Relaxed structures from a DFT study of these cases:
- bis(acetylacetonato)dioxomolybdenum adsorbed on amorphous MoO3 with 4.1 OH per nm² (a model of molybdenum's native oxide)
- the reaction O-H* + MoO2(acac)2 → O-MoO(OH)(acac)2* (MoO2(acac)2 = bis(acetylacetonato)dioxomolybdenum) on amorphous MoO3 with 4.1 OH per nm² (a model of molybdenum's native oxide)
- the reaction O-H* + MoO2(acac)2 → O-MoO2(acac)* + Hacac (MoO2(acac)2 = bis(acetylacetonato)dioxomolybdenum) on amorphous MoO3 with 4.1 OH per nm² (a model of molybdenum's native oxide)
- the reaction MoO2(acac)2 → MoO2(acac)* + acac* (with further changes of bonds; MoO2(acac)2 = bis(acetylacetonato)dioxomolybdenum) on amorphous MoO3 with 4.1 OH per nm² (a model of molybdenum's native oxide)

They can include metastable forms and reference structures, such as a clean host or a free molecule. Learned potentials proposed many of the starting structures, and made any amorphous part.

A slab (C10H20Mo25O81), relaxed in r2SCAN+rVV10 with the first 43 atoms held:
136
Lattice="13 0 0 -6.5 11.2583 0 0 0 35" pbc="T T F"
O -2.15 4.494 6
O -0.95 9.185 7.228
O 8.567 1.091 7.396
Mo -2.117 4.834 7.626
O -1.539 6.527 7.747
O 6.435 5.624 7.984
O 9.152 5.327 8.115
O -0.499 4.086 8.322
O 10.257 3.019 8.43
O 5.812 8.746 8.506
O 2.169 2.164 8.592
O 3.189 4.625 8.637
Mo -1.074 8.255 8.609
O 0.763 7.199 8.722
Mo 8.962 1.84 8.828
O 2.924 8.847 8.979
O 7.749 3.328 9.081
Mo 7.602 5.463 9.164
O -2.623 8.65 9.317
O 4.824 2.537 9.488
Mo 2.947 3.269 9.6
O 0.022 9.267 9.84
O 9.829 0.616 9.915
O -0.38 1.605 9.936
O 7.693 7.056 9.885
Mo 1.635 8.255 9.87
Mo -0.29 3.282 9.985
O -5.095 9.765 10.029
O 7.378 1.193 10.089
Mo 6.277 8.704 10.109
O -2.503 11.09 10.23
Mo 6.331 2.698 10.397
O 1.331 3.843 10.587
O 6.424 4.612 10.554
O -1.199 6.78 10.633
O 5.244 7.024 10.683
O 5.21 9.742 10.908
Mo -3.538 9.984 10.949
O 9.081 5.018 10.977
O -1.529 3.874 11.064
O 2.178 7.141 11.236
O 3.85 4.557 11.278
O 2.118 9.838 11.312
O 3.054 2.057 11.46
Mo 9.028 0.249 11.624
O 9.081 2.448 11.704
Mo 4.91 5.758 11.889
O -2.715 8.586 11.977
O 5.971 2.433 12.052
Mo 9.682 4.037 12.269
Mo -1.511 7.233 12.259
O -4.077 10.901 12.349
O 7.082 8.308 12.395
O 10.329 0.195 12.666
O 7.543 0.501 12.849
O 0.152 7.748 12.779
O -2.13 5.742 12.933
O 0.865 2.037 13.007
Mo 2.773 1.699 13.142
O 6.103 5.076 13.079
O 3.915 6.67 13.081
Mo 1.955 7.091 13.21
O 11.12 3.11 13.485
O 4.567 0.75 13.626
O 8.619 4.402 13.604
O 3.315 3.102 13.892
O 1.485 5.617 13.873
Mo 6.304 1.173 13.993
Mo 7.037 8.387 14.133
Mo -0.495 2.296 14.236
O -1.939 7.978 14.464
O 2.215 8.232 14.462
O 6.647 2.839 14.603
O 5.632 9.273 14.724
O 7.094 6.692 14.796
O -4.539 9.163 14.767
O 2.155 0.758 14.907
O 11.994 0.773 14.92
Mo 6.805 4.776 14.89
H -2.242 10.718 14.944
H 2.851 9.575 15.035
O 6.587 0.241 15.361
O 3.305 10.397 15.375
O 0.106 3.294 15.485
H -0.78 4.734 15.768
O 5.384 4.832 15.756
O -2.476 10.369 15.828
O -1.494 5.372 16.008
H 3.167 5.677 16.037
Mo -2.468 8.358 16.061
O 8.086 4.625 16.185
Mo 4.863 10.49 16.317
Mo -4.388 11.049 16.419
O 10.273 2.966 16.454
O -3.57 6.815 16.474
Mo 9.961 4.634 16.742
O -6.124 10.698 16.652
H 8.543 6.949 16.939
H 2.327 6.957 16.901
H 1.752 5.271 17.029
C 2.63 5.909 16.959
O -1.125 8.179 17.035
H 10.724 1.521 17.076
H 7.23 2.231 17.349
O 10.931 0.614 17.437
O 4.784 9.188 17.357
O -3.879 9.282 17.359
O 2.501 0.89 17.623
H -4.632 8.745 17.692
O 7.303 7.241 17.86
H 5.581 2.2 17.952
C 3.547 5.718 18.112
O 4.588 6.496 18.11
C 6.626 2.252 18.262
O 6.418 4.589 18.43
O 9.998 4.812 18.415
H 6.885 1.384 18.864
C 6.874 3.544 18.974
H 2.412 4.184 19.022
C 3.289 4.807 19.116
Mo 6.253 6.636 19.135
O 5.94 7.983 20.091
C 7.635 3.58 20.157
C 4.041 4.747 20.304
O 7.685 5.943 20.336
O 5.062 5.458 20.525
H 8.028 2.655 20.552
C 8.077 4.767 20.708
H 2.735 3.253 21.158
C 3.628 3.822 21.405
H -2.985 5.261 21.364
H 4.453 3.137 21.614
C 9.117 4.793 21.775
H 9.364 3.793 22.123
H 3.459 4.401 22.315
H 8.777 5.411 22.607

A slab (C10H20Mo25O81), relaxed in r2SCAN+rVV10 with the first 43 atoms held:
136
Lattice="13 0 0 -6.5 11.2583 0 0 0 35" pbc="T T F"
O -2.15 4.494 6
O -0.95 9.185 7.228
O 8.567 1.091 7.396
Mo -2.117 4.834 7.626
O -1.539 6.527 7.747
O 6.435 5.624 7.984
O 9.152 5.327 8.115
O -0.499 4.086 8.322
O 10.257 3.019 8.43
O 5.812 8.746 8.506
O 2.169 2.164 8.592
O 3.189 4.625 8.637
Mo -1.074 8.255 8.609
O 0.763 7.199 8.722
Mo 8.962 1.84 8.828
O 2.924 8.847 8.979
O 7.749 3.328 9.081
Mo 7.602 5.463 9.164
O -2.623 8.65 9.317
O 4.824 2.537 9.488
Mo 2.947 3.269 9.6
O 0.022 9.267 9.84
O 9.829 0.616 9.915
O -0.38 1.605 9.936
O 7.693 7.056 9.885
Mo 1.635 8.255 9.87
Mo -0.29 3.282 9.985
O -5.095 9.765 10.029
O 7.378 1.193 10.089
Mo 6.277 8.704 10.109
O -2.503 11.09 10.23
Mo 6.331 2.698 10.397
O 1.331 3.843 10.587
O 6.424 4.612 10.554
O -1.199 6.78 10.633
O 5.244 7.024 10.683
O 5.21 9.742 10.908
Mo -3.538 9.984 10.949
O 9.081 5.018 10.977
O -1.529 3.874 11.064
O 2.178 7.141 11.236
O 3.85 4.557 11.278
O 2.118 9.838 11.312
O 3.054 2.057 11.46
Mo 9.028 0.25 11.624
O 9.083 2.448 11.7
Mo 4.909 5.758 11.889
O -2.717 8.584 11.977
O 5.97 2.433 12.052
Mo 9.683 4.037 12.268
Mo -1.513 7.231 12.259
O -4.076 10.901 12.349
O 7.082 8.308 12.395
O 10.328 0.197 12.666
O 7.543 0.5 12.848
O 0.151 7.746 12.779
O -2.129 5.738 12.931
O 0.863 2.035 13.005
Mo 2.772 1.698 13.142
O 6.106 5.077 13.077
O 3.915 6.671 13.082
Mo 1.955 7.093 13.209
O 11.116 3.106 13.48
O 4.567 0.75 13.625
O 8.62 4.4 13.604
O 3.313 3.102 13.892
O 1.487 5.621 13.878
Mo 6.303 1.173 13.992
Mo 7.037 8.387 14.133
Mo -0.498 2.294 14.233
O -1.938 7.974 14.464
O 2.216 8.24 14.456
O 6.648 2.839 14.601
O 5.633 9.273 14.725
O 7.095 6.692 14.794
O -4.539 9.162 14.766
O 2.157 0.757 14.907
O 11.994 0.772 14.919
Mo 6.804 4.776 14.889
H -2.242 10.715 14.943
H 2.852 9.578 15.033
O 6.586 0.241 15.36
O 3.307 10.398 15.377
O 0.103 3.295 15.479
H -0.782 4.732 15.764
O 5.38 4.831 15.751
O -2.476 10.366 15.827
O -1.496 5.371 16.005
H 3.141 5.644 16.048
Mo -2.469 8.355 16.061
O 8.084 4.623 16.183
Mo 4.865 10.489 16.318
Mo -4.386 11.048 16.419
O 10.271 2.965 16.45
O -3.571 6.813 16.473
Mo 9.96 4.632 16.739
O -6.122 10.698 16.653
H 8.545 6.946 16.944
H 2.396 7.014 16.861
C 2.626 5.951 16.96
O -1.124 8.175 17.032
H 10.725 1.521 17.075
H 1.706 5.379 17.057
H 7.246 2.196 17.332
O 10.932 0.615 17.437
O 4.787 9.188 17.359
O -3.88 9.28 17.359
O 2.504 0.888 17.624
H -4.63 8.743 17.696
H 5.569 2.21 17.859
O 7.311 7.231 17.873
C 3.532 5.741 18.119
O 4.593 6.495 18.118
C 6.601 2.232 18.216
O 6.398 4.567 18.418
O 9.998 4.81 18.413
H 6.81 1.355 18.825
C 6.854 3.513 18.945
H 2.358 4.239 19.031
C 3.252 4.84 19.121
Mo 6.257 6.608 19.136
C 7.628 3.531 20.12
O 5.952 7.941 20.113
C 4.016 4.74 20.303
O 7.682 5.891 20.331
H 8.018 2.599 20.502
O 5.057 5.416 20.525
C 8.073 4.71 20.687
H 3.646 2.768 20.997
C 3.568 3.792 21.372
H -3.004 5.231 21.368
H 2.518 3.957 21.62
C 9.112 4.718 21.755
H 9.385 3.712 22.062
H 4.186 3.902 22.259
H 8.752 5.291 22.611

A slab (C10H20Mo25O81), relaxed in r2SCAN+rVV10 with the first 43 atoms held:
136
Lattice="13 0 0 -6.5 11.2583 0 0 0 35" pbc="T T F"
O -2.15 4.494 6
O -0.95 9.185 7.228
O 8.567 1.091 7.396
Mo -2.117 4.834 7.626
O -1.539 6.527 7.747
O 6.435 5.624 7.984
O 9.152 5.327 8.115
O -0.499 4.086 8.322
O 10.257 3.019 8.43
O 5.812 8.746 8.506
O 2.169 2.164 8.592
O 3.189 4.625 8.637
Mo -1.074 8.255 8.609
O 0.763 7.199 8.722
Mo 8.962 1.84 8.828
O 2.924 8.847 8.979
O 7.749 3.328 9.081
Mo 7.602 5.463 9.164
O -2.623 8.65 9.317
O 4.824 2.537 9.488
Mo 2.947 3.269 9.6
O 0.022 9.267 9.84
O 9.829 0.616 9.915
O -0.38 1.605 9.936
O 7.693 7.056 9.885
Mo 1.635 8.255 9.87
Mo -0.29 3.282 9.985
O -5.095 9.765 10.029
O 7.378 1.193 10.089
Mo 6.277 8.704 10.109
O -2.503 11.09 10.23
Mo 6.331 2.698 10.397
O 1.331 3.843 10.587
O 6.424 4.612 10.554
O -1.199 6.78 10.633
O 5.244 7.024 10.683
O 5.21 9.742 10.908
Mo -3.538 9.984 10.949
O 9.081 5.018 10.977
O -1.529 3.874 11.064
O 2.178 7.141 11.236
O 3.85 4.557 11.278
O 2.118 9.838 11.312
O 3.051 2.058 11.457
Mo 9.029 0.251 11.619
O 9.098 2.437 11.656
Mo 4.908 5.761 11.896
O -2.71 8.591 11.983
O 5.97 2.43 12.053
Mo 9.677 4.023 12.255
Mo -1.519 7.219 12.259
O -4.083 10.906 12.349
O 7.111 8.353 12.407
O 10.332 0.194 12.657
O 0.137 7.713 12.798
O 7.551 0.523 12.853
O -2.15 5.728 12.93
O 0.868 2.066 13.012
Mo 2.766 1.69 13.132
O 6.103 5.133 13.086
O 3.906 6.688 13.084
Mo 1.964 7.067 13.219
O 11.086 3.049 13.492
O 4.551 0.711 13.61
O 8.564 4.331 13.55
O 3.347 3.067 13.903
O 1.495 5.584 13.86
Mo 6.28 1.155 13.985
Mo 7.071 8.377 14.144
Mo -0.523 2.243 14.225
O -1.97 7.999 14.499
O 2.181 8.205 14.486
O 6.539 2.826 14.633
O 7.3 6.683 14.759
O -4.539 9.19 14.828
O 5.63 9.192 14.759
O 11.971 0.695 14.864
O 2.107 0.769 14.912
Mo 6.865 4.722 14.908
H -2.282 10.75 14.94
H 2.817 9.54 15.006
O 6.571 0.207 15.339
O 3.287 10.373 15.314
O -0.035 3.206 15.547
H -1.184 4.473 15.793
O 5.461 4.991 15.787
O -2.501 10.414 15.834
O -1.933 5.093 15.935
H 8.514 6.862 16.021
O 8.138 4.575 16.117
Mo -2.511 8.406 16.082
Mo 4.822 10.464 16.284
Mo -4.438 11.082 16.432
O -3.66 6.917 16.554
O -6.168 10.688 16.666
H 3.776 3.788 16.955
O -1.213 8.135 17.102
O 4.686 9.147 17.307
O 10.876 0.558 17.431
H 10.657 1.523 17.388
Mo 9.899 4.817 17.358
O -3.835 9.397 17.431
O 6.692 7.196 17.509
O 2.406 0.953 17.627
O 10.122 3.139 17.596
H 2.285 4.274 17.788
C 3.345 4.07 17.918
H -4.45 8.862 17.965
C 4.074 5.245 18.454
H 2.412 6.547 18.495
H 3.476 3.216 18.585
O 8.134 5.135 18.568
O 5.347 5.038 18.698
O -2.312 5.568 18.657
C 3.463 6.447 18.728
Mo 6.839 6.273 18.911
H 2.419 8.819 19.272
C 4.093 7.491 19.439
O 8.187 7.724 19.53
H -2.17 8.304 19.516
O 5.312 7.46 19.785
C 3.287 8.657 19.909
H 3.909 9.549 19.933
H -3.181 9.636 20.055
C -2.808 8.65 20.336
C -3.936 7.69 20.479
H 2.936 8.455 20.925
O 6.987 5.781 20.958
H -2.214 8.714 21.245
C 8.993 6.835 21.572
C 7.94 5.943 21.783
H -3.228 6.9 22.317
H 7.989 4.063 22.747
C 7.874 5.113 23.025
H 6.887 5.218 23.478
H 8.645 5.382 23.743

A slab (C10H20Mo25O81), relaxed in r2SCAN+rVV10 with the first 43 atoms held:
136
Lattice="13 0 0 -6.5 11.2583 0 0 0 35" pbc="T T F"
O -2.15 4.494 6
O -0.95 9.185 7.228
O 8.567 1.091 7.396
Mo -2.117 4.834 7.626
O -1.539 6.527 7.747
O 6.435 5.624 7.984
O 9.152 5.327 8.115
O -0.499 4.086 8.322
O 10.257 3.019 8.43
O 5.812 8.746 8.506
O 2.169 2.164 8.592
O 3.189 4.625 8.637
Mo -1.074 8.255 8.609
O 0.763 7.199 8.722
Mo 8.962 1.84 8.828
O 2.924 8.847 8.979
O 7.749 3.328 9.081
Mo 7.602 5.463 9.164
O -2.623 8.65 9.317
O 4.824 2.537 9.488
Mo 2.947 3.269 9.6
O 0.022 9.267 9.84
O 9.829 0.616 9.915
O -0.38 1.605 9.936
O 7.693 7.056 9.885
Mo 1.635 8.255 9.87
Mo -0.29 3.282 9.985
O -5.095 9.765 10.029
O 7.378 1.193 10.089
Mo 6.277 8.704 10.109
O -2.503 11.09 10.23
Mo 6.331 2.698 10.397
O 1.331 3.843 10.587
O 6.424 4.612 10.554
O -1.199 6.78 10.633
O 5.244 7.024 10.683
O 5.21 9.742 10.908
Mo -3.538 9.984 10.949
O 9.081 5.018 10.977
O -1.529 3.874 11.064
O 2.178 7.141 11.236
O 3.85 4.557 11.278
O 2.118 9.838 11.312
O 3.04 2.053 11.444
Mo 9.022 0.251 11.619
O 9.07 2.454 11.71
Mo 4.913 5.759 11.885
O -2.71 8.591 11.977
O 5.963 2.441 12.053
Mo 9.674 4.041 12.279
Mo -1.506 7.235 12.258
O -4.095 10.901 12.342
O 7.087 8.246 12.375
O 10.318 0.203 12.667
O 7.521 0.496 12.823
O 0.161 7.735 12.778
O -2.137 5.75 12.935
O 0.852 2.066 12.997
Mo 2.752 1.704 13.127
O 6.137 5.118 13.081
O 3.923 6.668 13.077
Mo 1.958 7.072 13.217
O 11.097 3.11 13.498
O 4.541 0.731 13.587
O 8.617 4.404 13.623
O 3.326 3.097 13.871
O 1.493 5.588 13.857
Mo 6.272 1.141 13.967
Mo 7.03 8.362 14.11
Mo -0.512 2.289 14.233
O -1.897 8.012 14.447
O 2.213 8.196 14.484
O 6.631 2.805 14.61
O 5.627 9.272 14.657
O -4.534 9.118 14.751
O 2.133 0.766 14.882
O 11.983 0.751 14.891
Mo 6.755 4.709 14.886
O 7.104 6.705 14.879
H -2.27 10.716 14.911
H 2.838 9.566 15.03
O 6.539 0.159 15.297
O 3.291 10.399 15.344
O 0.062 3.261 15.507
O 5.298 4.828 15.677
O -2.496 10.371 15.799
H -0.859 4.684 15.874
H 8.473 6.862 15.944
O -1.598 5.31 16.049
Mo -2.489 8.363 16.028
O 7.984 4.629 16.237
H 2.629 4.423 16.316
Mo 4.858 10.475 16.276
O -3.643 6.834 16.375
Mo -4.402 11.065 16.401
O 10.179 2.924 16.627
O -6.129 10.656 16.617
Mo 9.858 4.601 16.82
H 2.468 6.112 16.867
H 8.199 1.011 17.116
O -1.208 8.109 17.063
H 10.696 1.493 17.153
C 2.596 5.079 17.188
O 4.784 9.127 17.267
O 10.953 0.563 17.427
O -3.85 9.318 17.367
O 2.428 0.915 17.601
H 1.301 10.586 17.571
H 1.733 4.772 17.784
H -4.533 8.802 17.813
C 7.867 0.357 17.921
H 4.39 6.953 17.926
C 3.834 4.875 18.006
C 4.674 5.98 18.296
O 4.096 3.698 18.36
H 6.504 7.856 18.396
C 6.584 0.855 18.504
O 6.379 2.1 18.472
O 9.891 4.899 18.467
H 8.615 0.402 18.719
H 7.857 6.68 18.657
C 5.918 5.845 18.884
C 6.864 7.006 18.978
H -0.587 10.13 18.98
C -0.801 11.183 19.098
O 6.385 4.751 19.383
C 4.567 0.284 19.802
H 6.955 7.303 20.026
H -2.619 9.513 20.011
H -3.893 10.77 20.025
O 4.233 1.502 20.081
Mo 5.334 3.176 20.11
C -2.878 10.517 20.338
O 6.554 2.61 21.137
O 4.29 4.103 21.064
H -2.864 10.56 21.43

A slab (C10H20Mo25O81), relaxed in r2SCAN+rVV10 with the first 43 atoms held:
136
Lattice="13 0 0 -6.5 11.2583 0 0 0 35" pbc="T T F"
O -2.15 4.494 6
O -0.95 9.185 7.228
O 8.567 1.091 7.396
Mo -2.117 4.834 7.626
O -1.539 6.527 7.747
O 6.435 5.624 7.984
O 9.152 5.327 8.115
O -0.499 4.086 8.322
O 10.257 3.019 8.43
O 5.812 8.746 8.506
O 2.169 2.164 8.592
O 3.189 4.625 8.637
Mo -1.074 8.255 8.609
O 0.763 7.199 8.722
Mo 8.962 1.84 8.828
O 2.924 8.847 8.979
O 7.749 3.328 9.081
Mo 7.602 5.463 9.164
O -2.623 8.65 9.317
O 4.824 2.537 9.488
Mo 2.947 3.269 9.6
O 0.022 9.267 9.84
O 9.829 0.616 9.915
O -0.38 1.605 9.936
O 7.693 7.056 9.885
Mo 1.635 8.255 9.87
Mo -0.29 3.282 9.985
O -5.095 9.765 10.029
O 7.378 1.193 10.089
Mo 6.277 8.704 10.109
O -2.503 11.09 10.23
Mo 6.331 2.698 10.397
O 1.331 3.843 10.587
O 6.424 4.612 10.554
O -1.199 6.78 10.633
O 5.244 7.024 10.683
O 5.21 9.742 10.908
Mo -3.538 9.984 10.949
O 9.081 5.018 10.977
O -1.529 3.874 11.064
O 2.178 7.141 11.236
O 3.85 4.557 11.278
O 2.118 9.838 11.312
O 3.036 2.049 11.456
Mo 9.002 0.256 11.613
O 9.051 2.463 11.723
Mo 4.917 5.754 11.882
O 5.953 2.447 12.048
O -2.715 8.587 11.967
Mo 9.678 4.045 12.28
Mo -1.502 7.239 12.257
O 7.12 8.258 12.417
O -4.087 10.89 12.354
O 10.29 0.219 12.671
O 7.48 0.497 12.791
O 0.167 7.738 12.778
O -2.121 5.754 12.934
O 0.85 2.057 13.009
Mo 2.751 1.695 13.141
O 6.142 5.094 13.073
O 3.926 6.657 13.075
Mo 1.955 7.054 13.212
O 11.109 3.116 13.477
O 4.557 0.713 13.611
O 8.645 4.443 13.632
O 1.483 5.562 13.827
O 3.332 3.083 13.882
Mo 6.286 1.104 14.007
Mo 7.008 8.356 14.148
Mo -0.521 2.287 14.239
O -1.912 8.03 14.42
O 2.206 8.158 14.499
O 6.73 2.788 14.584
O 5.592 9.264 14.636
O 2.101 0.754 14.888
O 11.938 0.759 14.896
Mo 6.743 4.666 14.865
O 7.012 6.702 14.879
O -4.564 9.078 14.907
H -2.295 10.758 14.865
H 2.81 9.526 14.999
O 6.642 0.06 15.263
O 3.261 10.367 15.304
O 0.053 3.266 15.508
O 5.291 4.772 15.67
O -2.53 10.382 15.74
H -0.852 4.734 15.829
O -1.589 5.36 16.014
Mo -2.553 8.384 15.979
H 8.411 6.877 16.05
O 7.972 4.671 16.221
O -3.66 6.825 16.35
Mo 4.801 10.47 16.268
O 10.216 2.954 16.436
Mo -4.456 11.024 16.388
O 6.804 10.644 16.574
O 4.985 1.749 16.685
Mo 9.867 4.601 16.739
H 10.592 1.467 17.075
O -1.298 8.155 17.06
O 4.733 9.123 17.261
O 10.846 0.562 17.412
O 7.539 2.233 17.4
O -3.835 9.354 17.447
O 2.332 0.843 17.634
H 5.823 6.351 17.562
Mo 5.996 1.965 18.045
H -3.281 9.623 18.205
O 5.503 3.852 18.389
O 9.93 4.781 18.412
H 0.801 8.913 18.359
O 6.457 0.027 18.45
C 5.665 6.18 18.629
H 4.587 6.251 18.786
C 6.136 4.814 18.996
C -0.566 10.343 19.141
H 6.173 6.955 19.198
C 0.296 9.135 19.297
O 4.447 1.498 19.459
H -0.267 8.268 19.632
C -1.806 10.438 19.776
C 4.028 0.413 19.945
C 7.139 4.61 19.916
O 6.982 2.258 20.02
H 1.063 9.377 20.039
H 2.006 0.975 20.189
H 7.626 5.477 20.335
H -2.158 9.581 20.335
C 7.505 3.333 20.409
C 2.787 0.492 20.777
H 9.536 3.201 20.926
H -4.051 10.773 21.116
C 8.577 3.244 21.451
H 2.984 1.129 21.642
H 8.462 2.331 22.031
H 8.595 4.117 22.101

A slab (C10H20Mo25O81), relaxed in r2SCAN+rVV10 with the first 43 atoms held:
136
Lattice="13 0 0 -6.5 11.2583 0 0 0 35" pbc="T T F"
O -2.151 4.494 6
O -0.95 9.185 7.228
O 8.567 1.091 7.396
Mo -2.117 4.834 7.626
O -1.539 6.527 7.747
O 6.435 5.624 7.984
O 9.152 5.327 8.115
O -0.499 4.087 8.322
O 10.257 3.019 8.429
O 5.813 8.746 8.506
O 2.169 2.164 8.592
O 3.189 4.625 8.637
Mo -1.074 8.255 8.609
O 0.763 7.199 8.722
Mo 8.963 1.84 8.828
O 2.924 8.847 8.979
O 7.749 3.328 9.081
Mo 7.602 5.463 9.164
O -2.623 8.65 9.317
O 4.824 2.537 9.488
Mo 2.947 3.269 9.6
O 0.022 9.267 9.84
O 9.829 0.616 9.915
O -0.38 1.605 9.936
O 7.693 7.056 9.885
Mo 1.635 8.255 9.87
Mo -0.291 3.282 9.985
O -5.095 9.765 10.029
O 7.378 1.193 10.089
Mo 6.277 8.704 10.109
O -2.503 11.09 10.23
Mo 6.331 2.698 10.397
O 1.331 3.843 10.587
O 6.424 4.612 10.554
O -1.199 6.78 10.633
O 5.244 7.024 10.683
O 5.21 9.742 10.908
Mo -3.538 9.984 10.949
O 9.081 5.018 10.977
O -1.529 3.874 11.064
O 2.178 7.141 11.236
O 3.85 4.557 11.278
O 2.118 9.838 11.312
O 2.952 2.031 11.427
Mo 9.051 0.242 11.624
O 9.095 2.445 11.703
Mo 4.904 5.767 11.886
O -2.708 8.577 12.005
O 6.034 2.496 12.069
Mo 9.669 4.044 12.284
Mo -1.509 7.213 12.265
O -4.11 10.874 12.345
O 7.027 8.277 12.448
O 10.363 0.175 12.651
O 0.135 7.756 12.784
O 7.584 0.514 12.879
O -2.121 5.696 12.923
Mo 2.732 1.695 13.13
O 6.132 5.095 13.098
O 3.955 6.689 13.065
O 0.807 1.818 13.222
Mo 2.016 7.325 13.223
O 4.628 0.795 13.298
O 11.073 3.002 13.509
O 8.606 4.376 13.633
O 3.246 3.149 13.803
Mo 6.245 1.15 13.904
O 2.421 8.751 14.016
Mo 7.091 8.368 14.181
Mo -0.66 2.095 14.337
O 1.674 6.087 14.327
O 6.516 2.811 14.63
O -1.858 7.8 14.58
O -4.381 9.002 14.721
O 2.662 0.759 14.903
Mo 6.651 4.7 14.891
O 7.071 6.684 14.904
O 5.812 9.377 14.876
O 11.69 0.629 15.057
O 6.354 0.164 15.294
O -0.1 3.085 15.609
O 5.202 4.874 15.703
H -1.39 10.56 15.75
H -0.999 4.508 15.856
O -1.736 5.139 16.033
H 8.36 6.754 15.975
O -2.242 10.14 16.048
Mo -2.535 8.179 16.115
O 7.868 4.549 16.257
O 1.204 8.099 16.299
H 3.967 6.449 16.387
O -3.775 6.713 16.442
O 3.948 7.419 16.374
O 3.565 9.742 16.472
O -5.765 11.137 16.549
Mo -4.02 11.149 16.467
H 2.297 3.683 16.639
Mo 5.194 10.373 16.609
O 9.982 2.803 16.686
Mo 9.732 4.49 16.85
H 10.841 1.341 17.348
O -1.392 7.765 17.26
O -3.979 9.274 17.337
Mo 2.477 8.093 17.378
H -4.857 8.922 17.547
O 11.349 0.582 17.707
O 3.01 0.942 17.668
C 2.042 3.783 17.697
O 2.554 6.055 17.664
O 5.937 9.291 17.674
O 1.66 9.988 17.931
H 7.931 1.359 18.044
H 1.256 3.077 17.95
C 1.65 5.188 17.975
H 2.943 3.543 18.264
O 9.824 4.789 18.509
C 0.457 5.527 18.586
H 6.546 0.542 18.749
H -0.273 4.764 18.81
C 7.603 0.766 18.903
O 1.12 7.761 18.921
C 1.889 10.75 18.919
O 3.628 8.493 19.047
C 0.307 6.802 19.131
H 7.737 1.348 19.813
H -1.616 6.403 19.969
H -1.11 8.117 20.011
C 3.643 9.39 19.962
C 2.801 10.491 19.952
C -0.78 7.085 20.115
H 5.658 9.244 20.561
H 2.903 11.227 20.736
C 4.671 9.199 21.027
H -0.387 6.95 21.127
H 4.567 8.202 21.46
H 4.601 9.953 21.807

A slab (C10H20Mo25O81), relaxed in r2SCAN+rVV10 with the first 43 atoms held:
136
Lattice="13 0 0 -6.5 11.2583 0 0 0 35" pbc="T T F"
O -2.15 4.494 6
O -0.95 9.185 7.229
O 8.567 1.091 7.396
Mo -2.117 4.834 7.626
O -1.539 6.527 7.747
O 6.435 5.624 7.984
O 9.152 5.327 8.115
O -0.499 4.086 8.322
O 10.257 3.019 8.43
O 5.812 8.746 8.506
O 2.169 2.164 8.592
O 3.189 4.625 8.637
Mo -1.074 8.255 8.609
O 0.763 7.199 8.722
Mo 8.962 1.84 8.828
O 2.924 8.847 8.979
O 7.749 3.328 9.081
Mo 7.602 5.463 9.164
O -2.623 8.65 9.317
O 4.824 2.537 9.488
Mo 2.947 3.269 9.6
O 0.022 9.267 9.84
O 9.829 0.616 9.915
O -0.38 1.605 9.937
O 7.693 7.056 9.885
Mo 1.635 8.255 9.87
Mo -0.29 3.282 9.985
O -5.095 9.765 10.029
O 7.378 1.193 10.089
Mo 6.277 8.704 10.109
O -2.503 11.09 10.23
Mo 6.331 2.698 10.397
O 1.331 3.843 10.587
O 6.424 4.612 10.554
O -1.199 6.78 10.633
O 5.244 7.024 10.683
O 5.21 9.742 10.908
Mo -3.538 9.984 10.949
O 9.081 5.018 10.977
O -1.529 3.874 11.064
O 2.178 7.141 11.236
O 3.85 4.557 11.278
O 2.118 9.838 11.312
O 2.952 2.032 11.428
Mo 9.053 0.241 11.624
O 9.095 2.447 11.703
Mo 4.902 5.768 11.887
O -2.708 8.576 12.006
O 6.033 2.496 12.069
Mo 9.669 4.046 12.284
Mo -1.507 7.215 12.264
O -4.109 10.873 12.345
O 7.027 8.278 12.449
O 10.364 0.171 12.653
O 0.136 7.763 12.78
O 7.584 0.514 12.878
O -2.117 5.699 12.924
Mo 2.732 1.696 13.131
O 6.131 5.097 13.097
O 3.95 6.689 13.066
O 0.806 1.814 13.22
Mo 2.017 7.336 13.225
O 4.627 0.799 13.303
O 11.069 2.998 13.506
O 8.607 4.381 13.634
O 3.239 3.152 13.804
Mo 6.247 1.15 13.905
O 2.419 8.767 14.008
Mo 7.099 8.367 14.181
Mo -0.662 2.092 14.334
O 1.666 6.111 14.342
O 6.524 2.811 14.628
O -1.848 7.798 14.586
O -4.369 8.994 14.715
O 2.662 0.759 14.905
Mo 6.656 4.7 14.89
O 7.072 6.684 14.904
O 5.829 9.382 14.884
O 11.694 0.628 15.062
O 6.357 0.162 15.293
O -0.102 3.089 15.6
O 5.206 4.867 15.7
H -1.386 10.559 15.752
H -0.999 4.509 15.854
O -1.733 5.142 16.035
H 8.363 6.753 15.976
O -2.239 10.14 16.049
Mo -2.531 8.179 16.118
O 7.871 4.549 16.257
H 3.924 6.431 16.308
O 3.917 7.401 16.306
O 1.197 8.185 16.317
O -3.773 6.713 16.443
O 3.587 9.726 16.477
Mo -4.013 11.154 16.472
H 2.277 3.657 16.607
Mo 5.208 10.374 16.616
O -5.758 11.15 16.563
O 9.987 2.805 16.687
Mo 9.734 4.492 16.852
H 10.842 1.345 17.339
O -1.393 7.765 17.268
O -3.979 9.278 17.335
Mo 2.489 8.08 17.368
H -4.859 8.929 17.545
O 2.518 6.033 17.586
O 11.337 0.581 17.708
O 3.026 0.946 17.67
C 2.02 3.761 17.663
O 5.954 9.296 17.687
H 1.234 3.057 17.921
C 1.63 5.168 17.94
O 1.808 9.974 18.061
H 2.92 3.525 18.235
H 8.28 1.358 18.347
O 9.825 4.79 18.512
C 0.459 5.508 18.592
H -0.265 4.745 18.838
O 1.142 7.738 18.916
H 6.847 0.582 19.002
O 3.715 8.305 19.024
C 0.324 6.783 19.136
C 2.12 10.665 19.08
C 7.917 0.726 19.162
H -1.582 6.385 20.014
H -1.091 8.103 20.008
C 3.816 9.143 19.985
H 8.094 1.23 20.11
C -0.75 7.077 20.131
C 3.049 10.296 20.063
H 5.831 8.819 20.513
H 3.221 10.979 20.881
C 4.857 8.824 21.007
H -0.339 6.971 21.139
H 4.689 7.817 21.393
H 4.865 9.539 21.826
